Relaxed structures: CaFePN

In CaFePN, a fraction x of the N atoms was replaced by C. Every composition used one cell of 16 atoms with 4 of these sites, and the atoms and the lattice relaxed.

CaFePN (P4/nmm), relaxed in r2SCAN (our DFT code):
{"group": "P4/nmm", "origin": 2, "cell": {"a": 3.646, "c": 8.009}, "sites": [["Ca", "2c", 0.25, 0.25, 0.3507], ["Fe", "2a", 0.25, 0.75, 0], ["N", "2c", 0.25, 0.25, 0.6469], ["P", "2c", 0.25, 0.25, 0.8525]]}

CaFePN (P4/nmm), relaxed in r2SCAN+rVV10 (our DFT code):
{"group": "P4/nmm", "origin": 2, "cell": {"a": 3.635, "c": 7.994}, "sites": [["Ca", "2c", 0.25, 0.25, 0.6494], ["Fe", "2a", 0.25, 0.75, 0], ["N", "2c", 0.25, 0.25, 0.3538], ["P", "2c", 0.25, 0.25, 0.1479]]}

CaFePN (P4/nmm), relaxed in r2SCAN-L (VASP):
{"group": "P4/nmm", "origin": 2, "cell": {"a": 3.653, "c": 8.019}, "sites": [["Ca", "2c", 0.25, 0.25, 0.6492], ["Fe", "2a", 0.25, 0.75, 0], ["N", "2c", 0.25, 0.25, 0.3545], ["P", "2c", 0.25, 0.25, 0.1488]]}

CaFePN (P4/nmm), relaxed in HSE06 (our DFT code):
{"group": "P4/nmm", "origin": 2, "cell": {"a": 3.64, "c": 7.962}, "sites": [["Ca", "2c", 0.25, 0.25, 0.3506], ["Fe", "2a", 0.25, 0.75, 0], ["N", "2c", 0.25, 0.25, 0.6493], ["P", "2c", 0.25, 0.25, 0.855]]}

Ca4Fe4P4CN3 (I4mm), relaxed in r2SCAN+rVV10 (our DFT code):
{"group": "I4mm", "cell": {"a": 5.134, "c": 16.278}, "sites": [["C", "2a", 0, 0, 0.0718], ["Ca", "2a", 0, 0, 0.4277], ["Ca", "2a", 0, 0, 0.922], ["Ca", "4b", 0, 0.5, 0.0725], ["Fe", "8c", 0.2491, 0.2491, 0.2512], ["N", "2a", 0, 0, 0.5762], ["N", "4b", 0, 0.5, 0.4254], ["P", "2a", 0, 0, 0.1751], ["P", "2a", 0, 0, 0.677], ["P", "4b", 0, 0.5, 0.3247]]}

Ca4Fe4P4CN3 (I4mm), relaxed in r2SCAN-L (VASP):
{"group": "I4mm", "cell": {"a": 5.156, "c": 16.327}, "sites": [["C", "2a", 0, 0, 0.0714], ["Ca", "2a", 0, 0, 0.4276], ["Ca", "2a", 0, 0, 0.922], ["Ca", "4b", 0, 0.5, 0.0725], ["Fe", "8c", 0.2491, 0.2491, 0.2513], ["N", "2a", 0, 0, 0.5757], ["N", "4b", 0, 0.5, 0.4259], ["P", "2a", 0, 0, 0.1745], ["P", "2a", 0, 0, 0.6765], ["P", "4b", 0, 0.5, 0.3252]]}

Ca4Fe4P4CN3 (I4mm), relaxed in HSE06 (our DFT code):
{"group": "I4mm", "cell": {"a": 5.147, "c": 16.218}, "sites": [["C", "2a", 0, 0, 0.0738], ["Ca", "2a", 0, 0, 0.428], ["Ca", "2a", 0, 0, 0.9224], ["Ca", "4b", 0, 0.5, 0.0725], ["Fe", "8c", 0.2492, 0.2492, 0.2511], ["N", "2a", 0, 0, 0.5779], ["N", "4b", 0, 0.5, 0.4235], ["P", "2a", 0, 0, 0.1769], ["P", "2a", 0, 0, 0.6786], ["P", "4b", 0, 0.5, 0.3228]]}

Ca2Fe2P2CN (Imma), spin-polarized, relaxed in PBEsol (our DFT code):
{"group": "Imma", "cell": {"a": 5.115, "b": 5.125, "c": 16.492}, "sites": [["C", "4e", 0, 0.25, 0.0716], ["Ca", "4e", 0, 0.25, 0.4297], ["Ca", "4e", 0, 0.25, 0.9231], ["Fe", "8g", 0.25, 0.0014, 0.25], ["N", "4e", 0, 0.25, 0.5766], ["P", "4e", 0, 0.25, 0.1741], ["P", "4e", 0, 0.25, 0.6758]]}

Ca2Fe2P2CN (Imma), spin-polarized, relaxed in r2SCAN+rVV10 (our DFT code):
{"group": "Imma", "cell": {"a": 5.095, "b": 5.097, "c": 17.117}, "sites": [["C", "4e", 0, 0.25, 0.6797], ["Ca", "4e", 0, 0.25, 0.3193], ["Ca", "4e", 0, 0.25, 0.8238], ["Fe", "8f", 0.2497, 0, 0], ["N", "4e", 0, 0.25, 0.1754], ["P", "4e", 0, 0.25, 0.0803], ["P", "4e", 0, 0.25, 0.5818]]}

Ca2Fe2P2CN (Imma), spin-polarized, relaxed in HSE06 (our DFT code):
{"group": "Imma", "cell": {"a": 5.138, "b": 5.169, "c": 17.259}, "sites": [["C", "4e", 0, 0.25, 0.1805], ["Ca", "4e", 0, 0.25, 0.3239], ["Ca", "4e", 0, 0.25, 0.8188], ["Fe", "8f", 0.2488, 0, 0], ["N", "4e", 0, 0.25, 0.6762], ["P", "4e", 0, 0.25, 0.0836], ["P", "4e", 0, 0.25, 0.5818]]}

Ca4Fe4P4C3N (I4mm), spin-polarized, relaxed in PBEsol (our DFT code):
{"group": "I4mm", "cell": {"a": 5.134, "c": 16.693}, "sites": [["C", "2a", 0, 0, 0.4275], ["C", "4b", 0, 0.5, 0.0743], ["Ca", "2a", 0, 0, 0.0688], ["Ca", "2a", 0, 0, 0.5761], ["Ca", "4b", 0, 0.5, 0.425], ["Fe", "8c", 0.2494, 0.2494, 0.2511], ["N", "2a", 0, 0, 0.9224], ["P", "2a", 0, 0, 0.3263], ["P", "2a", 0, 0, 0.8245], ["P", "4b", 0, 0.5, 0.1757]]}

Ca4Fe4P4C3N (I4mm), spin-polarized, relaxed in r2SCAN+rVV10 (our DFT code):
{"group": "I4mm", "cell": {"a": 5.115, "c": 17.327}, "sites": [["C", "2a", 0, 0, 0.4286], ["C", "4b", 0, 0.5, 0.0726], ["Ca", "2a", 0, 0, 0.0686], ["Ca", "2a", 0, 0, 0.5732], ["Ca", "4b", 0, 0.5, 0.4276], ["Fe", "8c", 0.2497, 0.2497, 0.2513], ["N", "2a", 0, 0, 0.9236], ["P", "2a", 0, 0, 0.332], ["P", "2a", 0, 0, 0.8298], ["P", "4b", 0, 0.5, 0.1693]]}

Ca4Fe4P4C3N (I4mm), spin-polarized, relaxed in HSE06 (our DFT code):
{"group": "I4mm", "cell": {"a": 5.171, "c": 17.519}, "sites": [["C", "2a", 0, 0, 0.4289], ["C", "4b", 0, 0.5, 0.0721], ["Ca", "2a", 0, 0, 0.0689], ["Ca", "2a", 0, 0, 0.5726], ["Ca", "4b", 0, 0.5, 0.428], ["Fe", "8c", 0.2498, 0.2498, 0.2513], ["N", "2a", 0, 0, 0.9241], ["P", "2a", 0, 0, 0.3333], ["P", "2a", 0, 0, 0.8315], ["P", "4b", 0, 0.5, 0.1676]]}

CaFePC (P4/nmm), spin-polarized, relaxed in r2SCAN (our DFT code):
{"group": "P4/nmm", "origin": 2, "cell": {"a": 3.649, "c": 8.768}, "sites": [["C", "2c", 0.25, 0.25, 0.3509], ["Ca", "2c", 0.25, 0.25, 0.6437], ["Fe", "2a", 0.25, 0.75, 0], ["P", "2c", 0.25, 0.25, 0.1599]]}

CaFePC (P4/nmm), spin-polarized, relaxed in PBEsol (our DFT code):
{"group": "P4/nmm", "origin": 2, "cell": {"a": 3.641, "c": 8.45}, "sites": [["C", "2c", 0.25, 0.25, 0.3494], ["Ca", "2c", 0.25, 0.25, 0.6477], ["Fe", "2a", 0.25, 0.75, 0], ["P", "2c", 0.25, 0.25, 0.1495]]}

CaFePC (P4/nmm), spin-polarized, relaxed in r2SCAN+rVV10 (our DFT code):
{"group": "P4/nmm", "origin": 2, "cell": {"a": 3.637, "c": 8.745}, "sites": [["C", "2c", 0.25, 0.25, 0.3517], ["Ca", "2c", 0.25, 0.25, 0.644], ["Fe", "2a", 0.25, 0.75, 0], ["P", "2c", 0.25, 0.25, 0.1603]]}

CaFePC (P4/nmm), spin-polarized, relaxed in HSE06 (our DFT code):
{"group": "P4/nmm", "origin": 2, "cell": {"a": 3.692, "c": 8.805}, "sites": [["C", "2c", 0.25, 0.25, 0.647], ["Ca", "2c", 0.25, 0.25, 0.3554], ["Fe", "2a", 0.25, 0.75, 0], ["P", "2c", 0.25, 0.25, 0.8373]]}
